Relaxed point defects in Cs2GaCu3S4 (Ibam)

Each is one defect in a periodic cell, named by the atoms that it adds and removes. Nearby atoms may have rearranged, and its site needn't be the most stable one. Unless it was free, the lattice is the bulk crystal's, which may come from another functional.

One interstitial Ga atom (Cs12Cu18Ga7S24, charge +3), loosely relaxed in r2SCAN:
61
Lattice="0 11.201 0 8.4591 5.6005 -7.064 -8.4591 5.6005 -7.064" pbc="T T T"
S 1.441 17.998 -11.995
S 1.259 12.598 -11.912
S -1.454 15.472 -11.94
S -0.986 9.704 -11.829
Ga 1.288 20.161 -11.419
Cu 2.788 11.152 -11.131
Cu -3.091 8.842 -10.847
Cu 2.84 13.793 -10.659
Cu -2.776 13.951 -10.677
Cu -0.002 14.344 -10.569
Ga -2.81 16.783 -10.594
Ga 2.901 16.782 -10.557
Ga -0.009 11.373 -10.475
Cu 0.032 16.925 -10.521
Cu -2.994 11.505 -10.308
Cu -0.773 8.273 -10.153
Cu 3.388 8.916 -10.189
S 4.267 12.493 -9.405
S -4.282 9.911 -9.291
S -4.14 15.401 -9.344
S 1.581 15.421 -9.289
S 4.15 18.207 -9.266
S 1.261 9.724 -9.206
S -1.316 12.634 -9.222
S -1.505 17.838 -9.028
Cs -6.925 15.479 -7.565
Cs -7.119 9.737 -7.178
Cs 7.133 12.612 -7.193
Cs 6.99 7.012 -7.082
Cs -4.309 7.055 -7.13
Cs 1.556 12.64 -7.055
Cs 4.346 15.366 -7.149
Cs 1.37 6.99 -6.995
Cs -1.541 9.786 -6.986
Cs 4.232 9.819 -6.954
Cs -4.172 12.67 -7.047
Cs -1.257 15.282 -6.974
S 1.566 4.231 -4.887
S -4.014 4.257 -4.898
S -1.475 7.003 -4.896
S 4.193 6.973 -4.891
S -4.352 9.857 -4.885
S 1.334 9.853 -4.911
S -1.301 12.564 -4.896
S 4.448 12.638 -4.862
Cu 2.767 13.76 -3.694
Ga -2.71 5.642 -3.553
Cu 0.001 5.616 -3.571
Ga 2.821 5.629 -3.591
Cu 0.067 8.202 -3.601
Cu -2.859 8.576 -3.577
Cu 2.806 8.585 -3.621
Cu -2.776 11.158 -3.623
Ga 0.005 11.198 -3.603
Cu 2.87 11.204 -3.607
Cu 0.065 3.046 -3.531
Cu -2.613 13.708 -3.396
S 1.525 6.956 -2.261
S -1.317 9.825 -2.285
S 1.319 12.588 -2.309
S -1.482 4.218 -2.228

One interstitial Ga atom (Cs12Cu18Ga7S24, charge +1), loosely relaxed in r2SCAN:
61
Lattice="0 11.201 0 8.4591 5.6005 -7.064 -8.4591 5.6005 -7.064" pbc="T T T"
S 1.328 12.615 -11.851
S -1.507 15.401 -11.921
S 1.305 17.959 -11.851
S -1.281 9.848 -11.815
Ga 1.638 20.414 -11.834
Cu -0.384 19.204 -10.72
Cu -2.918 8.647 -10.62
Cu -2.747 13.766 -10.65
Cu 2.877 13.911 -10.594
Cu -0.002 14.187 -10.56
Ga -2.82 16.788 -10.629
Cu -2.879 11.226 -10.525
Ga 0.012 11.287 -10.526
Cu 2.919 11.397 -10.494
Cu -0.111 16.675 -10.459
Ga 2.796 16.804 -10.544
Cu 3.401 8.934 -10.099
S -4.113 15.405 -9.36
S -4.35 9.842 -9.26
S 1.405 9.855 -9.257
S 4.424 12.654 -9.254
S 4.158 18.182 -9.284
S -1.315 12.576 -9.22
S 1.528 15.423 -9.214
S -1.61 18.109 -9.187
Cs -7.012 15.512 -7.849
Cs 7.029 7.011 -7.063
Cs 1.347 7.064 -7.099
Cs -7.142 9.747 -7.108
Cs -1.524 9.793 -7.092
Cs 1.538 12.667 -7.069
Cs 7.194 12.694 -7.132
Cs -1.314 15.394 -7.066
Cs 4.361 15.41 -7.088
Cs -4.364 7.021 -7.043
Cs 4.246 9.83 -6.976
Cs -4.229 12.712 -7.035
S -1.321 12.62 -4.965
S 1.549 4.275 -4.927
S 4.169 6.972 -4.892
S -1.47 7.08 -4.897
S -4.388 9.909 -4.892
S 1.326 9.889 -4.913
S 4.411 12.62 -4.904
S -3.95 4.344 -4.783
Cu 0.185 8.179 -3.726
Cu 2.882 8.61 -3.7
Cu 2.898 11.243 -3.702
Ga -0.037 11.265 -3.651
Cu 0.05 3.091 -3.575
Cu 0.001 5.628 -3.574
Ga 2.852 5.595 -3.581
Cu -2.881 8.678 -3.617
Cu -2.817 11.281 -3.635
Cu 2.849 13.838 -3.639
Ga -2.671 5.732 -3.489
Cu -2.621 13.845 -3.511
S 1.296 12.658 -2.376
S 1.537 6.944 -2.284
S -1.364 9.907 -2.343
S -1.444 4.263 -2.194

One interstitial Ga atom (Cs12Cu18Ga7S24, charge +2, atomic moments summing to 0.8 μB), loosely relaxed in r2SCAN:
61
Lattice="0 11.201 0 8.4591 5.6005 -7.064 -8.4591 5.6005 -7.064" pbc="T T T"
S 1.396 17.886 -11.973
S 1.263 12.619 -11.9
S -1.487 15.441 -11.926
S -1.13 9.741 -11.843
Ga 1.363 20.161 -11.621
Cu 2.837 11.216 -11.132
Cu -3.006 8.843 -10.813
Cu -2.782 13.893 -10.655
Cu 2.87 13.78 -10.608
Ga -2.806 16.798 -10.598
Ga 2.868 16.755 -10.556
Ga -0.011 11.321 -10.52
Cu -0.027 14.316 -10.541
Cu -0.016 16.883 -10.482
Cu -2.976 11.425 -10.348
Cu -0.58 8.321 -10.133
Cu 3.319 8.94 -10.142
S -4.316 9.871 -9.281
S 4.329 12.53 -9.333
S -4.127 15.406 -9.343
S 1.569 15.392 -9.258
S 4.133 18.194 -9.281
S 1.23 9.685 -9.24
S -1.317 12.593 -9.233
S -1.529 17.918 -9.059
Cs -6.944 15.514 -7.665
Cs -7.126 9.713 -7.169
Cs 7.155 12.631 -7.154
Cs -4.307 7.044 -7.114
Cs 6.983 7.002 -7.072
Cs 1.546 12.621 -7.072
Cs 4.349 15.371 -7.133
Cs 1.36 6.999 -7.005
Cs -1.545 9.788 -6.989
Cs 4.225 9.812 -6.958
Cs -4.199 12.674 -7.032
Cs -1.276 15.305 -7.009
S 1.554 4.235 -4.899
S -1.464 7.013 -4.886
S 4.171 6.968 -4.883
S -4.342 9.842 -4.873
S 1.334 9.868 -4.906
S -1.308 12.587 -4.901
S 4.444 12.643 -4.864
S -3.966 4.271 -4.836
Cu 2.786 13.785 -3.694
Cu -0.003 5.616 -3.568
Ga 2.819 5.612 -3.581
Cu 0.08 8.211 -3.607
Cu -2.849 8.585 -3.565
Cu 2.825 8.594 -3.642
Cu -2.786 11.182 -3.617
Ga -0.002 11.221 -3.611
Cu 2.897 11.22 -3.643
Cu 0.048 3.056 -3.546
Ga -2.689 5.663 -3.51
Cu -2.65 13.738 -3.406
S 1.525 6.955 -2.263
S -1.319 9.845 -2.293
S 1.316 12.611 -2.329
S -1.464 4.217 -2.197

S in place of one Cs atom (Cs11Cu18Ga6S25, charge -1), loosely relaxed in r2SCAN:
60
Lattice="0 11.201 0 8.4591 5.6005 -7.064 -8.4591 5.6005 -7.064" pbc="T T T"
S -1.246 9.876 -11.943
S 1.499 18.168 -11.899
S 1.3 12.638 -11.768
S -1.524 15.39 -11.84
Cu -2.542 8.504 -10.637
Cu 2.815 8.596 -10.57
Cu -2.771 11.162 -10.576
Ga -2.779 16.809 -10.56
Ga 2.75 16.766 -10.576
Ga 0.002 11.206 -10.533
Cu 2.819 11.197 -10.549
Cu -2.787 13.776 -10.54
Cu 2.881 13.782 -10.481
Cu -0.038 14.224 -10.52
Cu 0.074 16.774 -10.526
Cu 0.059 19.374 -10.534
S -4.136 9.585 -9.36
S 1.298 9.812 -9.233
S -1.351 12.509 -9.195
S 4.4 12.525 -9.217
S 1.514 15.382 -9.19
S -4.104 15.506 -9.238
S -1.437 18.121 -9.22
S 4.013 18.155 -9.234
Cs 7.283 12.437 -7.055
Cs -4.361 12.466 -7.146
Cs 1.501 12.573 -7.107
Cs -1.403 15.304 -7.057
Cs 1.318 6.982 -6.965
Cs -4.47 7.164 -7.019
Cs 7.146 7.192 -7.015
Cs -1.52 9.713 -7.018
Cs 4.156 9.713 -7.033
Cs 4.39 15.367 -7.021
Cs -6.955 15.62 -6.812
S 1.533 4.016 -4.995
S -4.178 4.264 -4.865
S 1.298 9.904 -4.902
S -1.42 12.517 -4.909
S 4.426 12.537 -4.895
S -1.388 6.851 -4.771
S -4.388 9.808 -4.814
S 4.019 6.904 -4.692
Cu -0.114 5.218 -3.679
Ga 2.911 5.21 -3.591
Cu 2.976 8.624 -3.552
Ga -0.041 11.213 -3.571
Cu 2.859 11.152 -3.594
Cu -2.992 13.726 -3.556
Cu 2.817 13.669 -3.637
Cu 0.007 13.968 -3.633
Ga -2.816 5.539 -3.513
Cu -0.39 8.419 -3.503
Cu -2.948 11.23 -3.53
Cu -2.985 8.69 -3.319
S -1.641 4.015 -2.286
S 1.316 12.532 -2.254
S -1.426 10.005 -2.161
S 1.365 7.823 -2.136
S 1.4 5.762 -1.97

S in place of one Cs atom (Cs11Cu18Ga6S25, charge -3), loosely relaxed in r2SCAN:
60
Lattice="0 11.201 0 8.4591 5.6005 -7.064 -8.4591 5.6005 -7.064" pbc="T T T"
S -1.191 9.82 -11.983
S 1.25 12.563 -11.788
S -1.532 15.43 -11.793
S 1.478 18.236 -11.765
Cu -2.727 8.572 -10.732
Cu -2.71 11.191 -10.693
Cu 0.164 14.312 -10.673
Cu 2.849 8.62 -10.61
Cu -2.734 13.736 -10.646
Ga -0.02 11.179 -10.502
Cu 2.791 11.188 -10.547
Cu 2.813 13.759 -10.54
Ga -2.866 16.789 -10.544
Cu -0.008 16.829 -10.54
Ga 2.761 16.793 -10.534
Cu -0.121 19.384 -10.536
S -4.21 9.844 -9.48
S -4.204 15.426 -9.268
S 4.103 18.172 -9.252
S 1.282 9.808 -9.178
S -1.369 12.512 -9.192
S 4.324 12.55 -9.219
S -1.605 18.17 -9.205
S 1.473 15.462 -9.144
S -7.165 9.785 -7.294
Cs 7.51 12.203 -7.151
Cs -6.985 15.386 -7.157
Cs 7.305 7.34 -7.091
Cs -4.769 7.374 -7.122
Cs -1.615 9.717 -7.108
Cs 4.185 9.766 -7.106
Cs -4.589 12.248 -7.088
Cs 4.478 15.385 -7.069
Cs 1.296 6.994 -7.022
Cs 1.472 12.671 -7.03
Cs -1.519 15.314 -7.023
S -4.325 4.291 -4.975
S 1.235 9.843 -5.03
S -1.536 12.435 -5.024
S -1.645 6.964 -4.934
S 4.183 7.01 -4.919
S 4.401 12.545 -4.948
S 1.51 4.251 -4.814
S -4.396 9.779 -4.689
Cu -0.057 5.654 -3.655
Cu -0.114 8.248 -3.676
Ga -0.098 11.234 -3.714
Cu 2.902 13.819 -3.668
Ga -2.958 5.574 -3.625
Ga 2.841 5.634 -3.584
Cu 2.802 8.721 -3.646
Cu 2.886 11.232 -3.589
Cu -2.85 13.689 -3.564
Cu -2.822 11.121 -3.525
Cu -2.789 8.544 -3.449
S -1.632 4.162 -2.493
S 1.532 7.135 -2.453
S 1.284 12.465 -2.452
Cu 0.854 3.658 -2.297
S -1.27 9.827 -2.231

S in place of one Cs atom (Cs11Cu18Ga6S25, charge -2, atomic moments summing to 0.6 μB), relaxed in r2SCAN:
60
Lattice="0 11.201 0 8.4591 5.6005 -7.064 -8.4591 5.6005 -7.064" pbc="T T T"
S -1.213 9.844 -11.952
S -1.549 15.451 -11.778
S 1.295 12.595 -11.748
S 1.495 18.241 -11.745
Cu -2.712 8.602 -10.676
Cu -2.779 11.198 -10.656
Cu -2.798 13.757 -10.62
Cu 2.854 8.638 -10.525
Ga 0.001 11.188 -10.518
Cu 2.807 11.205 -10.535
Cu 2.892 13.78 -10.483
Cu -0.008 14.248 -10.521
Ga -2.896 16.805 -10.547
Cu 0.008 16.813 -10.497
Ga 2.786 16.792 -10.525
Cu -0.103 19.385 -10.509
S -4.306 9.811 -9.464
S -4.237 15.425 -9.27
S 1.278 9.815 -9.174
S -1.365 12.532 -9.22
S 4.399 12.522 -9.213
S 1.5 15.432 -9.164
S -1.622 18.175 -9.208
S 4.13 18.165 -9.226
Cs 1.293 7.027 -7.076
Cs -4.689 7.339 -7.075
Cs 7.329 7.362 -7.069
S -7.089 9.78 -7.106
Cs -1.607 9.759 -7.087
Cs 4.201 9.758 -7.08
Cs -4.527 12.299 -7.076
Cs 7.484 12.268 -7.088
Cs 1.487 12.66 -7.069
Cs -1.498 15.332 -7.065
Cs -6.975 15.389 -7.085
Cs 4.499 15.388 -7.079
S 1.539 4.279 -4.983
S 1.256 9.858 -4.987
S -1.439 12.519 -4.963
S -4.241 4.257 -4.898
S -1.607 6.997 -4.943
S 4.162 7.014 -4.925
S 4.379 12.563 -4.939
S -4.342 9.81 -4.698
Cu -0.041 5.665 -3.661
Cu -0.058 8.23 -3.658
Ga -0.064 11.218 -3.66
Cu 2.842 13.797 -3.668
Ga -2.87 5.594 -3.62
Ga 2.84 5.622 -3.629
Cu 2.76 8.668 -3.622
Cu 2.859 11.218 -3.616
Cu -2.898 13.741 -3.562
Cu -2.782 8.594 -3.453
Cu -2.774 11.177 -3.524
Cu 0.246 3.179 -3.411
S -1.554 4.185 -2.403
S 1.502 7.021 -2.412
S 1.284 12.552 -2.399
S -1.231 9.826 -2.213

S in place of one Cu atom (Cs12Cu17Ga6S25, charge +1), loosely relaxed in r2SCAN:
60
Lattice="0 11.201 0 8.4591 5.6005 -7.064 -8.4591 5.6005 -7.064" pbc="T T T"
S -1.27 9.819 -11.964
S 1.443 12.497 -11.918
S -1.682 15.585 -11.922
S 1.508 18.15 -11.88
Ga 0.069 11.203 -10.673
Cu -2.75 8.585 -10.636
Cu -2.927 11.081 -10.646
Cu 2.904 11.178 -10.638
Cu 2.867 13.818 -10.566
Ga 2.997 16.879 -10.647
Cu -0.035 19.419 -10.597
Cu 2.872 8.631 -10.527
Cu -2.844 13.716 -10.53
Cu 0.164 16.785 -10.479
Ga -3.025 16.961 -10.536
S -0.733 14.644 -10.314
S -4.358 9.738 -9.311
S 1.284 9.801 -9.293
S -1.467 12.288 -9.291
S 4.361 12.564 -9.265
S -4.171 15.422 -9.298
S 1.753 15.51 -9.307
S -1.521 18.139 -9.305
S 4.223 18.226 -9.28
Cs 1.355 7.025 -7.065
Cs 7.02 7.009 -7.065
Cs -1.484 9.7 -7.052
Cs 4.104 9.783 -7.117
Cs -4.137 12.606 -7.059
Cs 1.463 12.655 -7.131
Cs 7.172 12.676 -7.118
Cs -6.926 15.352 -7.059
Cs 4.364 15.393 -7.073
Cs -4.305 7.003 -7.028
Cs -7.105 9.732 -7.035
Cs -1.334 15.392 -6.983
S 1.507 4.263 -4.873
S 1.303 9.834 -4.891
S -4.253 9.861 -4.905
S -1.251 12.579 -4.886
S 4.255 12.644 -4.906
S -4.061 4.184 -4.829
S -1.506 6.979 -4.828
S 4.142 6.986 -4.848
Cu -2.726 11.202 -3.576
Ga 0.004 11.184 -3.551
Cu 2.778 11.204 -3.55
Cu -2.719 13.791 -3.552
Cu 2.695 13.793 -3.556
Cu 0.036 3.012 -3.521
Ga -2.787 5.587 -3.507
Cu -0.016 5.606 -3.52
Ga 2.825 5.571 -3.533
Cu 0.047 8.182 -3.536
Cu -2.856 8.606 -3.528
Cu 2.721 8.617 -3.51
S -1.467 4.229 -2.178
S 1.553 6.949 -2.212
S -1.287 9.808 -2.229
S 1.295 12.538 -2.209

S in place of one Ga atom (Cs12Cu18Ga5S25, charge +1), loosely relaxed in r2SCAN:
60
Lattice="0 11.201 0 8.4591 5.6005 -7.064 -8.4591 5.6005 -7.064" pbc="T T T"
S 1.592 12.839 -11.993
S -1.531 9.765 -11.897
S -1.562 15.417 -11.893
S 1.586 18.05 -11.92
Cu 2.197 10.904 -10.995
S -0.224 10.83 -10.693
Cu -0.175 13.372 -10.722
Cu 0.176 16.113 -10.731
Cu 3.049 8.505 -10.552
Cu -3.018 8.589 -10.571
Cu -2.982 13.788 -10.584
Cu 3.007 13.782 -10.555
Ga -2.828 16.829 -10.599
Ga 2.934 16.759 -10.575
Cu 0.241 18.756 -10.316
Cu -2.508 11.155 -10.23
S 1.375 9.474 -9.382
S -4.312 9.996 -9.289
S -4.219 15.541 -9.29
S 4.225 18.186 -9.272
S -1.638 18.291 -9.294
S 4.457 12.693 -9.178
S 1.665 15.431 -9.238
S -1.614 12.882 -9.07
Cs 1.459 12.641 -7.172
Cs -4.279 7.114 -7.083
Cs -7.097 9.816 -7.149
Cs -1.441 9.832 -7.06
Cs 4.132 9.845 -7.087
Cs -6.981 15.419 -7.133
Cs 4.313 15.434 -7.067
Cs 1.316 7.028 -6.987
Cs 7 7.082 -7.041
Cs 7.196 12.622 -7.012
Cs -4.201 12.729 -6.979
Cs -1.352 15.523 -7.046
S 1.533 4.276 -4.853
S 4.061 7.086 -4.894
S 1.278 9.932 -4.877
S 4.316 12.619 -4.882
S -1.29 12.678 -4.878
S -4.206 4.393 -4.791
S -1.492 7.016 -4.831
S -4.179 9.879 -4.841
Cu 2.753 13.811 -3.65
Ga 2.818 5.703 -3.572
Cu 2.762 8.667 -3.563
Cu -2.7 11.249 -3.552
Cu 0.007 3.099 -3.535
Ga -2.843 5.709 -3.47
Cu -0.016 5.657 -3.51
Cu 0.021 8.27 -3.533
Cu -2.738 8.644 -3.482
Ga 0.003 11.301 -3.54
Cu 2.789 11.256 -3.543
Cu -2.77 13.857 -3.513
S -1.524 4.276 -2.213
S 1.504 7.031 -2.221
S -1.25 9.913 -2.185
S 1.306 12.66 -2.224

Cs in place of one S atom (Cs13Cu18Ga6S23, charge +1), loosely relaxed in r2SCAN:
60
Lattice="0 11.201 0 8.4591 5.6005 -7.064 -8.4591 5.6005 -7.064" pbc="T T T"
Cs 1.578 13.409 -12.309
S -1.37 9.67 -11.987
S -1.429 15.468 -12.006
S 1.531 18.165 -11.972
Cu 0.018 16.9 -10.753
Ga -2.826 16.721 -10.66
Cu -2.871 8.525 -10.623
Ga 0.281 10.965 -10.646
Ga 2.789 16.825 -10.62
Cu -0.098 19.512 -10.551
Cu 2.822 8.462 -10.543
Cu -2.383 11.057 -10.482
Cu -3.008 13.54 -10.385
Cu 2.663 10.886 -10.199
Cu -0.531 14.436 -10.174
Cu 3.529 14.246 -10.081
S 1.528 15.316 -9.356
S -4.279 9.866 -9.322
S -4.13 15.387 -9.319
S -1.489 18.055 -9.341
S 4.122 12.346 -9.214
S -1.317 12.579 -9.175
S 4.122 18.071 -9.243
S 1.28 9.4 -9.009
Cs -7.211 10.171 -7.582
Cs -4.117 7.001 -7.337
Cs 6.813 6.998 -7.12
Cs -1.446 9.797 -7.097
Cs 1.439 12.594 -7.062
Cs 6.988 12.641 -7.101
Cs -6.966 15.272 -7.093
Cs 1.288 6.845 -6.993
Cs 4.076 9.698 -6.998
Cs -4.117 12.621 -7.015
Cs -1.378 15.338 -6.921
Cs 4.277 15.343 -6.913
S 4.115 6.998 -4.903
S -4.25 9.878 -4.854
S 1.247 9.898 -4.852
S 1.527 4.2 -4.788
S -4.26 4.259 -4.819
S -1.585 6.975 -4.848
S 4.265 12.5 -4.828
S -1.3 12.632 -4.782
Cu -2.499 8.815 -3.767
Cu 0.036 8.226 -3.669
Cu -0.049 5.636 -3.614
Ga 2.894 5.623 -3.584
Cu 2.788 8.651 -3.588
Cu -0.026 3.047 -3.535
Ga -2.907 5.605 -3.54
Cu 2.76 11.202 -3.521
Cu -2.739 11.316 -3.451
Ga 0.014 11.263 -3.47
Cu 2.799 13.774 -3.493
Cu -2.961 13.854 -3.52
S 1.532 7.049 -2.351
S -1.588 4.241 -2.247
S -1.266 9.861 -2.161
S 1.308 12.606 -2.089

Cs in place of one S atom (Cs13Cu18Ga6S23, charge +3), relaxed in r2SCAN:
60
Lattice="0 11.201 0 8.4591 5.6005 -7.064 -8.4591 5.6005 -7.064" pbc="T T T"
S -1.131 9.837 -12.205
Cs 1.427 12.597 -11.985
S -1.523 15.451 -11.963
S 1.556 18.116 -12.045
Cu 3.042 19.512 -10.885
Cu 0.019 16.874 -10.769
Ga 2.781 16.734 -10.653
Cu -2.596 8.825 -10.628
Cu -2.928 13.913 -10.618
Ga -2.821 16.875 -10.629
Cu 0.219 19.338 -10.633
Cu -3.028 11.423 -10.356
Ga -0.682 10.572 -10.178
Cu -0.405 14.512 -10.227
Cu 3.454 14.15 -10.099
Cu 2.968 10.627 -10.042
S -1.436 18.224 -9.384
S -4.292 9.82 -9.334
S -1.295 12.594 -9.348
S 1.514 15.278 -9.336
S -4.084 15.47 -9.299
S 4.052 18.097 -9.32
S 1.144 9.745 -9.191
S 4.199 12.339 -9.161
Cs -4.094 7.063 -7.314
Cs -7.151 9.943 -7.306
Cs -6.885 15.195 -7.303
Cs 6.776 7.08 -7.213
Cs 1.311 6.975 -7.057
Cs -4.083 12.624 -7.058
Cs 7.072 12.611 -7.136
Cs 1.459 12.623 -7.008
Cs -1.363 15.406 -6.958
Cs 4.303 15.381 -6.986
Cs 4.101 9.747 -6.906
Cs -1.485 9.799 -6.86
S 1.493 4.222 -4.859
S -4.268 4.371 -4.88
S 4.11 6.987 -4.864
S -4.372 9.73 -4.881
S -1.546 7.003 -4.83
S 1.301 9.888 -4.8
S -1.31 12.613 -4.805
S 4.351 12.682 -4.803
Cu -2.568 8.805 -3.744
Cu -0.04 5.612 -3.554
Ga 2.786 5.593 -3.582
Cu 0.075 8.201 -3.599
Cu 2.7 13.781 -3.558
Cu 0.021 3.027 -3.519
Ga -2.835 5.63 -3.528
Cu 2.812 8.637 -3.54
Cu 2.835 11.238 -3.516
Ga 0.008 11.253 -3.474
Cu -2.847 13.855 -3.517
Cu -2.754 11.311 -3.421
S 1.525 6.957 -2.26
S -1.564 4.218 -2.249
S -1.304 9.859 -2.182
S 1.306 12.591 -2.113

Cs in place of one S atom (Cs13Cu18Ga6S23, charge +2, atomic moments summing to 0.7 μB), loosely relaxed in r2SCAN:
60
Lattice="0 11.201 0 8.4591 5.6005 -7.064 -8.4591 5.6005 -7.064" pbc="T T T"
S -1.105 9.821 -12.173
S 1.599 18.076 -12.081
S -1.538 15.477 -11.998
Cs 1.284 12.45 -11.867
Cu -0.068 17.04 -10.867
Cu 0.284 19.537 -10.944
Ga 2.807 16.741 -10.659
Cu 2.902 19.61 -10.739
Cu -2.66 8.798 -10.609
Cu -2.904 13.897 -10.565
Ga -2.849 16.865 -10.636
Cu -3.024 11.424 -10.401
Cu -0.38 14.624 -10.252
Cu 3.431 14.134 -10.126
Cu 3.111 10.726 -9.996
Ga -0.837 10.393 -9.927
S -1.27 12.689 -9.367
S 1.558 15.294 -9.355
S -1.451 18.198 -9.413
S 1.305 9.712 -9.255
S -4.361 9.825 -9.339
S -4.112 15.468 -9.297
S 4.079 18.096 -9.323
S 4.312 12.409 -9.143
Cs -4.117 7.064 -7.284
Cs -7.152 9.883 -7.251
Cs -6.877 15.194 -7.298
Cs 6.764 7.053 -7.194
Cs 1.304 6.972 -7.119
Cs -4.054 12.613 -7.083
Cs 1.446 12.601 -7.067
Cs 7.101 12.629 -7.12
Cs -1.358 15.4 -6.988
Cs 4.319 15.367 -6.965
Cs 4.098 9.74 -6.907
Cs -1.469 9.777 -6.752
S 1.482 4.218 -4.885
S -4.207 4.324 -4.882
S 4.085 6.998 -4.867
S -4.356 9.723 -4.896
S -1.524 6.99 -4.835
S 1.302 9.879 -4.799
S -1.302 12.619 -4.801
S 4.301 12.649 -4.821
Cu -2.587 8.774 -3.714
Cu -0.019 5.603 -3.562
Ga 2.768 5.594 -3.588
Cu 0.076 8.202 -3.58
Cu 0.029 3.023 -3.523
Ga -2.799 5.61 -3.537
Cu 2.815 8.624 -3.541
Cu 2.822 11.235 -3.519
Ga 0.009 11.25 -3.479
Cu 2.688 13.786 -3.547
Cu -2.895 13.857 -3.537
Cu -2.744 11.299 -3.425
S -1.543 4.205 -2.24
S 1.509 6.948 -2.246
S -1.297 9.849 -2.186
S 1.295 12.582 -2.107

Cu in place of one S atom (Cs12Cu19Ga6S23, charge +1), relaxed in r2SCAN:
60
Lattice="0 11.201 0 8.4591 5.6005 -7.064 -8.4591 5.6005 -7.064" pbc="T T T"
S -1.601 15.566 -12.052
S -1.256 9.887 -11.933
S 1.51 18.166 -11.942
Cu 1.455 13.235 -10.8
Cu -0.145 16.971 -10.836
Ga 0.194 11.232 -10.699
Ga 2.798 16.751 -10.699
Cu -2.786 8.602 -10.63
Cu 2.823 8.59 -10.564
Cu -2.817 11.148 -10.624
Cu 3.74 13.888 -10.552
Ga -2.914 16.821 -10.642
Cu -0.095 19.487 -10.597
Cu 2.674 11.151 -10.537
Cu -3.078 13.669 -10.431
Cu -0.633 14.416 -10.423
S 1.479 15.179 -9.591
S -4.327 9.807 -9.301
S -1.341 12.558 -9.32
S -4.157 15.418 -9.289
S -1.555 18.121 -9.312
S 4.058 18.063 -9.302
S 1.259 9.68 -9.218
S 4.255 12.3 -9.197
Cs -1.47 9.796 -7.178
Cs 1.279 6.919 -7.134
Cs -4.302 7.028 -7.086
Cs -7.144 9.762 -7.063
Cs -4.148 12.62 -7.055
Cs 7.103 12.671 -7.133
Cs 4.299 15.336 -7.076
Cs -6.952 15.367 -7.057
Cs 6.944 7.048 -7.016
Cs 4.072 9.681 -7.045
Cs 1.457 12.591 -7.047
Cs -1.363 15.347 -7.028
S 1.509 4.22 -4.876
S 4.084 6.937 -4.886
S 1.277 9.849 -4.851
S -4.2 9.86 -4.92
S 4.276 12.618 -4.874
S -4.186 4.246 -4.841
S -1.508 6.942 -4.847
S -1.298 12.61 -4.829
Cu -2.32 8.792 -3.789
Cu 0.175 8.128 -3.651
Cu 0.066 2.999 -3.522
Ga -2.802 5.539 -3.527
Cu -0.005 5.561 -3.543
Ga 2.824 5.563 -3.548
Cu 2.766 8.604 -3.529
Ga 0.01 11.239 -3.512
Cu 2.81 11.206 -3.534
Cu -2.745 11.284 -3.5
Cu -2.925 13.813 -3.516
Cu 2.766 13.79 -3.526
S -1.51 4.162 -2.22
S 1.519 6.919 -2.211
S 1.319 12.573 -2.168
S -1.275 9.905 -2.15

Cu in place of one S atom (Cs12Cu19Ga6S23, charge -1), relaxed in r2SCAN:
60
Lattice="0 11.201 0 8.4591 5.6005 -7.064 -8.4591 5.6005 -7.064" pbc="T T T"
S -1.429 9.64 -11.993
Cu 1.373 12.706 -11.851
S -1.527 15.467 -11.898
S 1.512 18.2 -11.886
Ga 0.284 10.925 -10.765
Cu 2.756 11.081 -10.7
Cu -2.568 11.189 -10.656
Cu 2.811 14.151 -10.733
Cu 0.142 14.359 -10.662
Cu -2.913 8.587 -10.571
Cu -2.761 13.755 -10.593
Ga -2.887 16.791 -10.62
Cu -0.015 16.93 -10.579
Ga 2.845 16.868 -10.593
Cu 2.911 8.585 -10.48
Cu -0.126 19.506 -10.512
S -1.116 12.562 -9.462
S 4.16 12.576 -9.456
S -4.341 9.829 -9.276
S -4.163 15.4 -9.287
S -1.613 18.131 -9.268
S 1.519 15.565 -9.215
S 4.226 18.117 -9.236
S 1.316 9.494 -9.067
Cs 1.484 12.58 -7.207
Cs 4.131 9.731 -7.057
Cs -1.475 9.796 -7.143
Cs -7.128 9.867 -7.086
Cs -4.083 12.647 -7.149
Cs 7.057 12.588 -7.081
Cs -6.983 15.325 -7.057
Cs 4.3 15.34 -7.076
Cs -1.328 15.356 -7.122
Cs 1.313 6.971 -6.95
Cs -4.363 7.067 -7.036
Cs 7.034 7.011 -6.937
S -4.13 4.178 -4.872
S -1.549 6.978 -4.866
S 1.253 9.831 -4.854
S -4.233 10.005 -4.913
S 4.221 12.528 -4.871
S -1.252 12.631 -4.865
S 1.512 4.222 -4.828
S 4.139 6.966 -4.826
Ga -2.87 5.605 -3.573
Cu -2.866 8.659 -3.594
Cu -2.692 11.245 -3.553
Cu 0.011 3.023 -3.504
Cu -0.038 5.597 -3.529
Ga 2.848 5.59 -3.534
Cu 0.003 8.173 -3.546
Cu 2.766 8.611 -3.534
Ga -0.027 11.198 -3.523
Cu 2.776 11.187 -3.531
Cu -2.827 13.805 -3.517
Cu 2.761 13.778 -3.524
S -1.561 4.261 -2.22
S 1.508 6.959 -2.237
S -1.313 9.778 -2.21
S 1.26 12.554 -2.175
